Relaxed structures from a DFT study of one N2 molecule on free-standing graphene with a six-atom hole (one ring) whose 6 rim atoms are replaced by N

They can include metastable forms, forms that only their symmetry keeps from distorting, and reference structures, such as a clean host or a free molecule. Many lattices were held, and may come from another functional. Learned potentials proposed many of the starting structures, and made any amorphous part.

A sheet (60 C and 8 N atoms), relaxed in r2SCAN+rVV10:
68
Lattice="14.7365 0 0 -7.3683 12.7622 0 0 0 14" pbc="T T F"
C 3.631 0.744 5.878
C 6.146 0.708 5.885
C 8.618 0.708 5.886
C 11.133 0.744 5.876
N 2.472 1.421 5.878
C 4.901 1.413 5.883
C 7.382 1.412 5.886
C 9.863 1.413 5.883
N 12.291 1.421 5.866
N 0.014 2.84 5.881
C 2.466 2.762 5.882
C 4.912 2.829 5.885
C 7.382 2.838 5.886
C 9.852 2.829 5.884
C 12.297 2.763 5.876
C -1.152 3.506 5.879
C 1.179 3.506 5.883
C 3.68 3.528 5.885
C 6.152 3.545 5.887
C 8.612 3.545 5.886
C 11.084 3.528 5.883
C -1.207 4.939 5.883
C 1.235 4.94 5.885
C 3.692 4.958 5.886
C 6.155 4.963 5.887
C 8.609 4.964 5.886
C 11.072 4.958 5.885
C -2.44 5.665 5.884
C 0.014 5.657 5.885
C 2.467 5.665 5.886
C 4.92 5.676 5.887
C 7.382 5.675 5.887
C 9.844 5.677 5.885
C -2.448 7.088 5.885
C 0.014 7.089 5.886
C 2.476 7.088 5.887
C 4.928 7.099 5.887
C 7.382 7.107 5.886
C 9.836 7.099 5.884
C -3.676 7.806 5.885
C -1.213 7.801 5.886
C 1.241 7.801 5.887
C 3.704 7.806 5.887
C 6.161 7.824 5.886
C 8.603 7.825 5.883
C -3.688 9.236 5.883
C -1.216 9.219 5.886
C 1.244 9.219 5.887
C 3.715 9.236 5.886
C 6.217 9.259 5.885
C 8.547 9.259 5.88
C -2.457 9.935 5.883
C 0.014 9.926 5.886
C 2.484 9.935 5.886
N 7.382 9.924 5.883
C -4.902 10.002 5.876
C 4.929 10.002 5.884
N -4.896 11.343 5.865
N 4.923 11.343 5.879
C -2.467 11.351 5.883
C 0.014 11.352 5.886
C 2.495 11.352 5.884
C -3.737 12.02 5.875
C 3.764 12.02 5.88
C -1.223 12.056 5.885
C 1.25 12.056 5.886
N 14.204 0.155 8.135
N -6.857 12.576 8.119

A sheet (60 C and 8 N atoms), relaxed in r2SCAN+rVV10:
68
Lattice="14.7365 0 0 -7.3683 12.7622 0 0 0 14" pbc="T T F"
C 3.613 0.743 5.879
C 6.128 0.706 5.891
C 8.6 0.706 5.893
C 11.115 0.742 5.887
N 2.455 1.419 5.87
C 4.883 1.411 5.888
C 7.364 1.41 5.893
C 9.845 1.411 5.892
N 12.274 1.419 5.887
N -0.004 2.838 5.89
C 2.449 2.76 5.882
C 4.894 2.827 5.89
C 7.364 2.836 5.893
C 9.834 2.827 5.893
C 12.28 2.76 5.892
C -1.169 3.504 5.892
C 1.161 3.504 5.887
C 3.662 3.526 5.889
C 6.134 3.543 5.892
C 8.594 3.543 5.894
C 11.066 3.526 5.893
C -1.226 4.938 5.893
C 1.217 4.938 5.89
C 3.674 4.956 5.891
C 6.137 4.962 5.892
C 8.591 4.961 5.893
C 11.054 4.956 5.893
C -2.458 5.663 5.893
C -0.004 5.655 5.892
C 2.449 5.663 5.891
C 4.902 5.675 5.891
C 7.364 5.673 5.892
C 9.826 5.675 5.893
C -2.467 7.086 5.892
C -0.005 7.087 5.893
C 2.458 7.086 5.892
C 4.91 7.097 5.89
C 7.364 7.105 5.889
C 9.818 7.097 5.89
C -3.695 7.804 5.891
C -1.232 7.799 5.893
C 1.223 7.799 5.893
C 3.685 7.804 5.891
C 6.143 7.822 5.887
C 8.585 7.823 5.888
C -3.706 9.235 5.888
C -1.234 9.217 5.892
C 1.225 9.217 5.892
C 3.697 9.234 5.889
C 6.199 9.257 5.883
C 8.529 9.256 5.884
C -2.475 9.934 5.889
C -0.005 9.924 5.893
C 2.466 9.933 5.89
N 7.364 9.922 5.882
C -4.92 10 5.883
C 4.911 10 5.881
N -4.914 11.342 5.878
C -2.486 11.35 5.887
C 2.477 11.349 5.89
N 4.905 11.341 5.871
C -0.004 11.35 5.892
C -3.756 12.018 5.881
C 3.746 12.018 5.883
C -1.241 12.054 5.891
C 1.232 12.054 5.893
N 0.493 0.153 8.121
N 6.813 12.587 8.13

A sheet (60 C and 8 N atoms), relaxed in r2SCAN+rVV10:
68
Lattice="14.7365 0 0 -7.3683 12.7622 0 0 0 14" pbc="T T F"
N 7.358 12.621 5.69
N 7.368 12.743 6.783
C 3.618 0.744 8.305
C 6.132 0.707 8.3
C 8.604 0.707 8.3
C 11.118 0.743 8.306
N 2.459 1.42 8.309
C 4.887 1.412 8.302
C 7.368 1.411 8.299
C 9.848 1.412 8.302
N 12.277 1.42 8.31
N 0 2.84 8.31
C 2.453 2.762 8.306
C 4.898 2.828 8.301
C 7.368 2.837 8.299
C 9.838 2.828 8.301
C 12.283 2.762 8.306
C -1.166 3.505 8.306
C 1.165 3.505 8.306
C 3.666 3.527 8.302
C 6.138 3.544 8.299
C 8.598 3.544 8.299
C 11.07 3.527 8.302
C -1.222 4.939 8.302
C 1.221 4.939 8.302
C 3.678 4.957 8.3
C 6.141 4.962 8.299
C 8.595 4.962 8.299
C 11.058 4.957 8.3
C -2.454 5.664 8.3
C 0 5.656 8.301
C 2.454 5.664 8.3
C 4.906 5.676 8.299
C 7.368 5.674 8.299
C 9.83 5.676 8.299
C -2.462 7.087 8.299
C 0 7.088 8.299
C 2.462 7.087 8.3
C 4.914 7.098 8.3
C 7.368 7.106 8.3
C 9.822 7.098 8.3
C -3.69 7.805 8.3
C -1.228 7.8 8.299
C 1.227 7.8 8.299
C 3.689 7.805 8.3
C 6.147 7.823 8.301
C 8.589 7.823 8.301
C -3.702 9.235 8.301
C -1.23 9.218 8.299
C 1.229 9.218 8.299
C 3.701 9.235 8.302
C 6.203 9.257 8.305
C 8.533 9.257 8.305
C -2.471 9.934 8.3
C -0.001 9.925 8.299
C 2.469 9.934 8.301
N 7.368 9.922 8.309
C -4.916 10.001 8.305
C 4.915 10 8.306
N -4.909 11.342 8.308
N 4.908 11.342 8.309
C -2.481 11.35 8.301
C 0 11.351 8.299
C 2.48 11.35 8.302
C -3.751 12.019 8.305
C 3.75 12.019 8.306
C -1.236 12.055 8.3
C 1.236 12.055 8.3
